Relaxed structures: Ti5Ru6Sb

Films of Ti5Ru6Sb with (001) faces were cut to different thicknesses. Each has the bulk's composition, and bare surfaces. Indices refer to the conventional cell of the ordered crystal (Immm). The in-plane lattice was held at the bulk's, and all atoms relaxed.

The (001) surface of Ti5Ru6Sb (Immm), 6.5 Å film, relaxed in r2SCAN:
12
Lattice="4.3593 0 0 0 6.1683 0 0 0 17.3949" pbc="T T F"
Ti 0 3.084 6.476
Ti 0 0 6.551
Ru 2.18 1.593 6.616
Ru 2.18 4.575 6.616
Sb 2.18 0 8.697
Ru 0 1.597 8.697
Ti 2.18 3.084 8.697
Ru 0 4.571 8.697
Ti 0 0 10.844
Ru 2.18 1.593 10.779
Ru 2.18 4.575 10.779
Ti 0 3.084 10.918

The (001) surface of Ti5Ru6Sb (Immm), 6.5 Å film, relaxed in PBEsol:
12
Lattice="4.334 0 0 0 6.1327 0 0 0 17.3949" pbc="T T F"
Ti 0 3.066 6.488
Ti 0 0 6.56
Ru 2.167 1.585 6.625
Ru 2.167 4.548 6.625
Sb 2.167 0 8.697
Ru 0 1.591 8.697
Ti 2.167 3.066 8.697
Ru 0 4.541 8.697
Ti 0 0 10.835
Ru 2.167 1.585 10.77
Ru 2.167 4.548 10.77
Ti 0 3.066 10.907

The (001) surface of Ti5Ru6Sb (Immm), 13.0 Å film, relaxed in r2SCAN:
24
Lattice="4.3593 0 0 0 6.1683 0 0 0 23.9129" pbc="T T F"
Ti 0 3.084 6.399
Ti 0 0 6.49
Ru 2.18 1.598 6.617
Ru 2.18 4.57 6.617
Ti 2.18 3.084 8.617
Sb 2.18 0 8.689
Ru 0 1.593 8.696
Ru 0 4.576 8.696
Ti 0 0 10.854
Ru 2.18 1.56 10.91
Ti 0 3.084 10.868
Ru 2.18 4.608 10.91
Ti 2.18 0 13.045
Ru 0 1.524 13.003
Ru 0 4.644 13.003
Ti 2.18 3.084 13.059
Ru 2.18 1.492 15.217
Sb 0 3.084 15.223
Ru 2.18 4.677 15.217
Ti 0 0 15.296
Ru 0 1.486 17.296
Ru 0 4.682 17.296
Ti 2.18 3.084 17.423
Ti 2.18 0 17.514

The (001) surface of Ti5Ru6Sb (Immm), 13.0 Å film, relaxed in PBEsol:
24
Lattice="4.334 0 0 0 6.1327 0 0 0 23.9129" pbc="T T F"
Ti 0 3.066 6.437
Ti 0 0 6.524
Ru 2.167 1.59 6.644
Ru 2.167 4.543 6.644
Ti 2.167 3.066 8.641
Sb 2.167 0 8.712
Ru 0 1.586 8.707
Ru 0 4.547 8.707
Ti 0 0 10.862
Ru 2.167 1.552 10.915
Ti 0 3.066 10.877
Ru 2.167 4.58 10.915
Ti 2.167 0 13.036
Ru 0 1.514 12.998
Ru 0 4.619 12.998
Ti 2.167 3.066 13.051
Ru 2.167 1.481 15.205
Sb 0 3.066 15.201
Ru 2.167 4.652 15.205
Ti 0 0 15.271
Ru 0 1.477 17.269
Ru 0 4.656 17.269
Ti 2.167 3.066 17.389
Ti 2.167 0 17.476

The (001) surface of Ti5Ru6Sb (Immm), 19.6 Å film, relaxed in r2SCAN:
36
Lattice="4.3593 0 0 0 6.1683 0 0 0 30.431" pbc="T T F"
Ti 0 0 6.444
Ti 0 3.084 6.373
Ru 2.18 1.602 6.6
Ru 2.18 4.567 6.6
Ti 2.18 3.084 8.59
Sb 2.18 0 8.66
Ru 0 1.59 8.682
Ru 0 4.579 8.682
Ti 0 0 10.828
Ti 0 3.084 10.835
Ru 2.18 1.56 10.893
Ru 2.18 4.609 10.893
Ti 2.18 0 13.003
Ru 0 1.521 13.005
Ti 2.18 3.084 13.022
Ru 0 4.647 13.005
Ti 0 0 15.216
Ru 2.18 1.495 15.216
Sb 0 3.084 15.216
Ru 2.18 4.673 15.216
Ti 2.18 0 17.428
Ru 0 1.521 17.426
Ti 2.18 3.084 17.409
Ru 0 4.647 17.426
Ru 2.18 1.56 19.538
Ru 2.18 4.609 19.538
Ti 0 0 19.603
Ti 0 3.084 19.596
Ru 0 1.59 21.749
Ru 0 4.579 21.749
Sb 2.18 0 21.771
Ti 2.18 3.084 21.841
Ru 2.18 1.602 23.831
Ru 2.18 4.567 23.831
Ti 0 0 23.987
Ti 0 3.084 24.059

The (001) surface of Ti5Ru6Sb (Immm), 19.6 Å film, relaxed in PBEsol:
36
Lattice="4.334 0 0 0 6.1327 0 0 0 30.431" pbc="T T F"
Ti 0 3.066 6.434
Ti 0 0 6.516
Ru 2.167 1.593 6.648
Ru 2.167 4.54 6.648
Ti 2.167 3.066 8.641
Sb 2.167 0 8.707
Ru 0 1.583 8.713
Ru 0 4.55 8.713
Ti 0 0 10.862
Ru 2.167 1.552 10.916
Ti 0 3.066 10.872
Ru 2.167 4.58 10.916
Ti 2.167 0 13.021
Ru 0 1.512 13.017
Ti 2.167 3.066 13.039
Ru 0 4.621 13.017
Ti 0 0 15.216
Ru 2.167 1.487 15.216
Sb 0 3.066 15.216
Ru 2.167 4.646 15.216
Ti 2.167 0 17.41
Ru 0 1.512 17.414
Ti 2.167 3.066 17.392
Ru 0 4.621 17.414
Ru 2.167 1.552 19.515
Ru 2.167 4.58 19.515
Ti 0 0 19.569
Ti 0 3.066 19.559
Sb 2.167 0 21.724
Ru 0 1.583 21.718
Ru 0 4.55 21.718
Ti 2.167 3.066 21.79
Ru 2.167 1.593 23.783
Ru 2.167 4.54 23.783
Ti 0 0 23.915
Ti 0 3.066 23.997
